Relaxed structures: Cmc21 BaMgF4(010) on Pm-3m BaZrO3(100)

3 cells of BaMgF4(010) on 4 of BaZrO3(100), with [001] along [011]; the film is strained by +2.9% and −3.7% in the plane and +0.5% along its normal. The learned potential PET-MAD placed the film on the substrate, for up to three pairs of terminations. DFT then relaxed up to 6 Å on each side of the interface, with the rest of the substrate held and the rest of the film rigid, and the same atoms of each slab alone.

The interface (38 Ba, 72 F, 18 Mg, 60 O and 20 Zr atoms), relaxed in r2SCAN+rVV10:
208
Lattice="4.1947 4.1947 0 -8.3894 8.3894 0 0 0 56" pbc="T T F"
O 2.089 2.092 7.527
O -2.106 6.287 7.527
O 2.089 6.287 7.527
O -2.106 10.481 7.527
Ba -4.188 4.197 7.678
Ba 0.007 4.197 7.678
Ba -8.383 8.392 7.678
Ba -4.188 8.392 7.678
Zr -2.097 2.097 9.569
O -0.001 2.091 9.595
Zr 2.098 2.097 9.569
O -2.1 4.192 9.595
O 2.095 4.192 9.595
Zr -6.291 6.291 9.569
O -4.196 6.285 9.595
Zr -2.097 6.291 9.569
O -0.001 6.285 9.595
O -6.294 8.387 9.595
O -2.099 8.387 9.595
O -4.196 10.48 9.595
Ba 0 -0.001 11.742
O 2.097 2.096 11.72
Ba -4.195 4.194 11.742
Ba 0 4.194 11.742
O -2.098 6.291 11.72
O 2.097 6.29 11.72
Ba -4.194 8.389 11.742
O -2.098 10.485 11.72
Zr -2.097 2.097 13.809
O 0 2.097 13.809
Zr 2.097 2.097 13.809
O -2.097 4.195 13.809
O 2.097 4.195 13.809
Zr -6.292 6.292 13.809
O -4.195 6.292 13.809
Zr -2.097 6.292 13.809
O 0 6.292 13.809
O -6.292 8.389 13.809
O -2.097 8.389 13.809
O -4.195 10.487 13.809
Ba 0 0 15.906
O -2.097 2.097 15.906
O 2.097 2.097 15.906
Ba -4.195 4.195 15.906
Ba 0 4.195 15.906
O -6.292 6.292 15.906
O -2.097 6.292 15.906
Ba -4.195 8.389 15.906
Zr -2.097 2.097 18.004
O 0 2.097 18.004
Zr 2.097 2.097 18.004
O -2.097 4.195 18.004
O 2.097 4.195 18.004
Zr -6.292 6.292 18.004
O -4.195 6.292 18.004
Zr -2.097 6.292 18.004
O 0 6.292 18.004
O -6.292 8.389 18.004
O -2.097 8.389 18.004
O -4.195 10.487 18.004
Ba 0 0 20.101
O -2.097 2.097 20.101
O 2.097 2.097 20.101
Ba -4.195 4.195 20.101
Ba 0 4.195 20.101
O -6.292 6.292 20.101
O -2.097 6.292 20.101
Ba -4.195 8.389 20.101
O -0.002 2.095 22.137
O -2.095 4.192 22.136
Zr -6.292 6.294 22.148
O -4.193 6.291 22.135
O -6.288 8.391 22.132
Zr -2.086 2.109 22.199
Zr 2.086 2.095 22.192
Zr -2.101 6.282 22.192
O -2.097 8.386 22.224
O -4.198 10.489 22.222
O 2.097 4.201 22.256
O 0.007 6.293 22.254
O -6.202 6.389 24.237
O 1.975 2.012 24.306
O -1.971 2.225 24.348
O -2.179 6.168 24.305
Ba -4.219 8.368 24.3
Ba -0.016 0.033 24.357
Ba -4.163 4.181 24.353
Ba 0.005 4.204 24.387
O -2.11 8.406 26.108
O -4.178 10.472 26.115
O 2.108 4.196 26.197
O 0 6.304 26.198
Zr -2.137 10.447 26.17
Zr -2.088 6.314 26.325
Zr -6.273 10.499 26.326
Zr 2.082 6.282 26.38
O -4.221 6.37 26.41
O -6.215 8.362 26.419
O 0.03 2.038 26.594
O -2.16 4.226 26.591
F -2.281 6.892 28.481
F -5.703 10.318 28.482
F 1.987 6.191 28.625
F -0.016 4.202 28.737
Ba -4.877 7.724 28.745
F -4.934 5.141 29.037
F -7.459 7.677 29.05
Ba 0.273 1.741 29.504
Ba -2.48 4.478 29.502
Mg 0.985 5.198 30.017
F -3.294 9.308 30.025
Mg -1.736 8.052 30.062
Mg -4.549 10.867 30.065
F 2.497 3.934 30.26
F -0.27 6.719 30.254
F -3.003 6.776 30.982
F -5.823 9.596 30.984
F -0.122 4.098 31.211
F 2.026 6.238 31.428
F -0.991 8.861 31.704
F -3.743 11.61 31.709
F 0.298 1.689 32.452
F -2.527 4.509 32.453
F -5.283 7.319 32.531
Mg -1.041 3.174 32.626
Mg -3.873 5.985 32.571
Mg -6.617 8.729 32.571
Ba 2.591 3.992 33.429
Ba -0.221 6.806 33.433
Ba -2.997 9.606 33.481
F 0.03 4.243 33.777
F -2.766 7.04 33.777
F -5.563 9.836 33.777
F -1.875 2.34 34.173
F -4.672 5.136 34.173
F -7.468 7.933 34.173
F 1.624 3.04 35.708
F -1.172 5.836 35.708
F -3.969 8.633 35.708
F -0.668 0.749 36.106
F -3.464 3.545 36.106
F -6.261 6.342 36.106
Ba -0.904 3.309 36.424
Ba -3.701 6.105 36.424
Ba -6.497 8.902 36.424
Mg 2.445 3.86 37.283
Mg -0.351 6.657 37.283
Mg -3.148 9.453 37.283
F 1 5.212 37.424
F -1.796 8.009 37.424
F -4.593 10.805 37.424
F 1.169 2.586 38.19
F -1.627 5.383 38.19
F -4.424 8.179 38.19
F 3.268 4.684 38.847
F 0.471 7.48 38.847
F -2.325 10.277 38.847
F -1.096 3.117 39.617
F -3.893 5.914 39.617
F -6.689 8.71 39.617
Mg 0.346 1.764 39.755
Mg -2.45 4.56 39.755
Mg -5.247 7.357 39.755
Ba 1.191 5.405 40.611
Ba -1.605 8.202 40.611
Ba -4.402 10.998 40.611
F 1.429 2.845 40.934
F -1.368 5.641 40.934
F -4.164 8.438 40.934
F -0.477 0.942 41.33
F -3.273 3.738 41.33
F -6.07 6.535 41.33
F 0.226 4.438 42.865
F -2.57 7.234 42.865
F -5.367 10.031 42.865
F -2.066 2.147 43.262
F -4.863 4.944 43.262
F -7.659 7.74 43.262
Ba 0.494 1.911 43.581
Ba -2.303 4.707 43.581
Ba -5.099 7.504 43.581
Mg 1.049 5.258 44.439
Mg -1.747 8.054 44.439
Mg -4.544 10.851 44.439
F 2.4 3.812 44.601
F -0.397 6.608 44.601
F -3.193 9.405 44.601
F -0.213 3.998 45.39
F -3.009 6.795 45.39
F -5.806 9.591 45.39
F 1.921 6.129 45.95
F -0.876 8.925 45.95
F -3.672 11.722 45.95
F 0.322 1.737 46.835
F -2.474 4.533 46.835
F -5.271 7.33 46.835
Mg -1.025 3.186 47.035
Mg -3.821 5.982 47.035
Mg -6.618 8.778 47.035
Ba 2.604 4.022 47.603
Ba -0.192 6.818 47.603
Ba -2.989 9.615 47.603
F 0.108 4.319 48.096
F -2.688 7.115 48.096
F -5.485 9.912 48.096
F -1.96 2.254 48.476
F -4.756 5.05 48.476
F -7.553 7.847 48.476

The strained slab of Cmc21 BaMgF4(010) alone (18 Ba, 72 F and 18 Mg atoms), relaxed in r2SCAN+rVV10:
108
Lattice="4.1947 4.1947 0 -8.3894 8.3894 0 0 0 33.6" pbc="T T F"
F 0.133 4.353 6.843
F -2.663 7.149 6.843
F -5.46 9.945 6.843
F -1.991 2.226 7.21
F -4.787 5.023 7.21
F -7.584 7.819 7.21
Ba 0.502 1.926 7.722
Ba -2.294 4.722 7.722
Ba -5.09 7.519 7.722
Mg 1.073 5.289 8.274
Mg -1.723 8.086 8.274
Mg -4.52 10.882 8.274
F 2.424 3.844 8.482
F -0.372 6.641 8.482
F -3.169 9.437 8.482
F -0.169 4.045 9.375
F -2.966 6.842 9.375
F -5.762 9.638 9.375
F 1.895 6.111 9.912
F -0.902 8.908 9.912
F -3.698 11.704 9.912
F 0.305 1.724 10.71
F -2.491 4.521 10.71
F -5.288 7.317 10.71
Mg -1.047 3.169 10.885
Mg -3.843 5.965 10.885
Mg -6.64 8.762 10.885
Ba 2.585 4.008 11.699
Ba -0.211 6.804 11.699
Ba -3.008 9.601 11.699
F 0.033 4.25 12.057
F -2.763 7.047 12.057
F -5.56 9.843 12.057
F -1.872 2.347 12.453
F -4.669 5.144 12.453
F -7.465 7.94 12.453
F 1.627 3.047 13.988
F -1.169 5.843 13.988
F -3.966 8.64 13.988
F -0.665 0.756 14.386
F -3.462 3.553 14.386
F -6.258 6.349 14.386
Ba -0.902 3.316 14.704
Ba -3.698 6.112 14.704
Ba -6.495 8.909 14.704
Mg 2.448 3.868 15.563
Mg -0.349 6.664 15.563
Mg -3.145 9.46 15.563
F 1.003 5.219 15.704
F -1.793 8.016 15.704
F -4.59 10.812 15.704
F 1.172 2.593 16.47
F -1.625 5.39 16.47
F -4.421 8.186 16.47
F 3.271 4.691 17.127
F 0.474 7.487 17.127
F -2.322 10.284 17.127
F -1.094 3.124 17.897
F -3.89 5.921 17.897
F -6.687 8.717 17.897
Mg 0.349 1.771 18.036
Mg -2.447 4.567 18.036
Mg -5.244 7.364 18.036
Ba 1.194 5.413 18.891
Ba -1.602 8.209 18.891
Ba -4.399 11.006 18.891
F 1.431 2.852 19.214
F -1.365 5.649 19.214
F -4.162 8.445 19.214
F -0.474 0.949 19.61
F -3.271 3.745 19.61
F -6.067 6.542 19.61
F 0.229 4.445 21.145
F -2.568 7.242 21.145
F -5.364 10.038 21.145
F -2.063 2.154 21.543
F -4.86 4.951 21.543
F -7.656 7.747 21.543
Ba 0.497 1.918 21.861
Ba -2.3 4.714 21.861
Ba -5.096 7.511 21.861
Mg 1.052 5.265 22.719
Mg -1.744 8.062 22.719
Mg -4.541 10.858 22.719
F 2.402 3.819 22.881
F -0.394 6.615 22.881
F -3.19 9.412 22.881
F -0.21 4.005 23.67
F -3.006 6.802 23.67
F -5.803 9.598 23.67
F 1.923 6.136 24.23
F -0.873 8.932 24.23
F -3.67 11.729 24.23
F 0.325 1.744 25.116
F -2.471 4.54 25.116
F -5.268 7.337 25.116
Mg -1.022 3.193 25.315
Mg -3.819 5.989 25.315
Mg -6.615 8.786 25.315
Ba 2.607 4.029 25.883
Ba -0.189 6.825 25.883
Ba -2.986 9.622 25.883
F 0.111 4.326 26.377
F -2.686 7.122 26.377
F -5.482 9.919 26.377
F -1.957 2.261 26.756
F -4.753 5.057 26.756
F -7.55 7.854 26.756

The interface (38 Ba, 72 F, 18 Mg, 60 O and 20 Zr atoms), relaxed in r2SCAN+rVV10:
208
Lattice="4.1947 4.1947 0 -8.3894 8.3894 0 0 0 56" pbc="T T F"
O 0.002 2.095 7.545
O -2.094 4.192 7.547
O 2.101 4.192 7.547
O -4.192 6.289 7.545
O 0.002 6.289 7.545
O -6.289 8.387 7.547
O -2.094 8.387 7.547
O -4.192 10.484 7.545
Zr -2.099 6.288 7.573
Zr 2.095 6.288 7.573
Zr -6.294 10.483 7.573
Zr -2.099 10.483 7.573
Ba -0.002 4.192 9.48
Ba 4.193 4.192 9.48
Ba -4.197 8.387 9.48
Ba -0.002 8.387 9.48
O -2.095 2.096 9.556
O -6.29 6.29 9.556
O -2.095 6.29 9.556
O -6.29 10.485 9.556
O 0.001 2.095 11.666
Zr 2.095 2.096 11.676
O -2.094 4.194 11.668
O 2.1 4.194 11.668
O -4.193 6.289 11.666
Zr -2.1 6.291 11.676
O 0.001 6.289 11.666
Zr 2.095 6.291 11.676
O -6.289 8.388 11.668
O -2.094 8.388 11.668
O -4.193 10.484 11.666
Zr -2.1 10.486 11.676
Ba 0 0 13.751
O -2.097 2.097 13.751
O 2.097 2.097 13.751
Ba -4.195 4.195 13.751
Ba 0 4.195 13.751
O -6.292 6.292 13.751
O -2.097 6.292 13.751
Ba -4.195 8.389 13.751
Zr -2.097 2.097 15.848
O 0 2.097 15.848
Zr 2.097 2.097 15.848
O -2.097 4.195 15.848
O 2.097 4.195 15.848
Zr -6.292 6.292 15.848
O -4.195 6.292 15.848
Zr -2.097 6.292 15.848
O 0 6.292 15.848
O -6.292 8.389 15.848
O -2.097 8.389 15.848
O -4.195 10.487 15.848
Ba 0 0 17.946
O -2.097 2.097 17.946
O 2.097 2.097 17.946
Ba -4.195 4.195 17.946
Ba 0 4.195 17.946
O -6.292 6.292 17.946
O -2.097 6.292 17.946
Ba -4.195 8.389 17.946
Zr -2.097 2.097 20.043
O 0 2.097 20.043
Zr 2.097 2.097 20.043
O -2.097 4.195 20.043
O 2.097 4.195 20.043
Zr -6.292 6.292 20.043
O -4.195 6.292 20.043
Zr -2.097 6.292 20.043
O 0 6.292 20.043
O -6.292 8.389 20.043
O -2.097 8.389 20.043
O -4.195 10.487 20.043
O -2.006 2.094 22.143
O 2.066 2.077 22.149
Ba -4.194 4.199 22.083
Ba -0.022 4.204 22.112
Ba 4.183 4.203 22.107
O -2.155 6.277 22.101
Ba -4.193 8.38 22.121
O -6.261 6.344 22.158
O 0.007 6.318 24.021
O -2.095 4.192 24.199
O -2.106 8.402 24.15
O -4.184 10.496 24.208
Zr 2.079 2.121 24.297
O 2.076 4.219 24.253
O -4.207 6.327 24.308
Zr -2.1 6.295 24.252
Zr 2.052 6.305 24.269
Zr -2.108 10.473 24.271
O -0.024 2.083 24.416
O -6.319 8.384 24.386
Ba -0.059 8.361 26.023
O -1.793 6.303 26.21
Ba -4.212 12.563 26.177
Ba -0.017 4.195 26.265
Ba -4.308 8.502 26.267
O -6.074 10.61 26.282
O 1.782 6.388 26.387
O -2.113 10.266 26.419
F -3.4 5.183 28.422
F -0.337 2.166 28.547
F -6.441 8.248 28.54
F 1.476 4.287 28.813
F -4.284 10.076 28.83
Ba 1.278 6.867 29.01
F -1.256 7.343 28.969
Ba -1.702 9.873 28.999
Ba 3.832 4.04 29.802
F -1.069 4.655 29.89
Mg -2.462 6.127 29.89
F -3.944 7.521 29.852
Mg 0.344 3.272 30.012
Mg -5.323 8.94 30.002
F 1.682 1.888 30.486
F -3.681 4.912 30.988
F -0.992 2.163 31.057
F -6.432 7.612 31.057
F 1.188 4.228 31.561
F -1.715 6.893 31.618
F -4.374 9.776 31.567
F 3.796 4.007 32.449
F 0.934 6.78 32.485
Mg -0.377 8.227 32.501
F -1.818 9.541 32.496
Mg 2.374 5.482 32.602
Mg -3.118 10.976 32.599
Ba 1.868 2.079 33.426
Ba -0.959 4.891 33.4
Ba -3.714 7.648 33.406
F -0.695 2.316 33.747
F -3.492 5.113 33.747
F -6.288 7.909 33.747
F 1.594 4.608 34.142
F -1.203 7.404 34.142
F -3.999 10.201 34.142
F 0.899 1.113 35.678
F -1.898 3.909 35.678
F -4.694 6.706 35.678
F 2.801 3.017 36.075
F 0.005 5.813 36.075
F -2.792 8.61 36.075
Ba 2.565 5.577 36.394
Ba -0.232 8.373 36.394
Ba -3.028 11.17 36.394
Mg 1.719 1.934 37.253
Mg -1.077 4.73 37.253
Mg -3.874 7.526 37.253
F 0.275 3.285 37.393
F -2.522 6.082 37.393
F -5.318 8.878 37.393
F 0.443 0.659 38.159
F -2.353 3.456 38.159
F -5.15 6.252 38.159
F 2.542 2.757 38.817
F -0.254 5.553 38.817
F -3.051 8.35 38.817
F 2.373 5.385 39.587
F -0.424 8.181 39.587
F -3.22 10.978 39.587
Mg 3.815 4.031 39.725
Mg 1.019 6.828 39.725
Mg -1.778 9.624 39.725
Ba 0.466 3.478 40.58
Ba -2.331 6.275 40.58
Ba -5.127 9.072 40.58
F 0.703 0.918 40.904
F -2.094 3.714 40.904
F -4.89 6.511 40.904
F 2.992 3.21 41.299
F 0.196 6.006 41.299
F -2.601 8.803 41.299
F -0.5 2.511 42.834
F -3.296 5.308 42.834
F -6.093 8.104 42.834
F 1.403 4.415 43.232
F -1.394 7.211 43.232
F -4.19 10.008 43.232
Ba 3.963 4.178 43.55
Ba 1.166 6.975 43.55
Ba -1.63 9.771 43.55
Mg 0.324 3.331 44.408
Mg -2.473 6.127 44.408
Mg -5.269 8.924 44.408
F 1.674 1.885 44.57
F -1.123 4.681 44.57
F -3.919 7.478 44.57
F -0.938 2.071 45.36
F -3.735 4.868 45.36
F -6.531 7.664 45.36
F 1.195 4.202 45.919
F -1.602 6.998 45.919
F -4.398 9.795 45.919
F 3.791 4.005 46.805
F 0.995 6.801 46.805
F -1.802 9.598 46.805
Mg 2.444 5.453 47.004
Mg -0.352 8.25 47.004
Mg -3.149 11.046 47.004
Ba 1.879 2.095 47.573
Ba -0.918 4.891 47.573
Ba -3.714 7.688 47.573
F -0.618 2.392 48.066
F -3.414 5.188 48.066
F -6.21 7.985 48.066
F 1.509 4.521 48.446
F -1.287 7.318 48.446
F -4.084 10.114 48.446
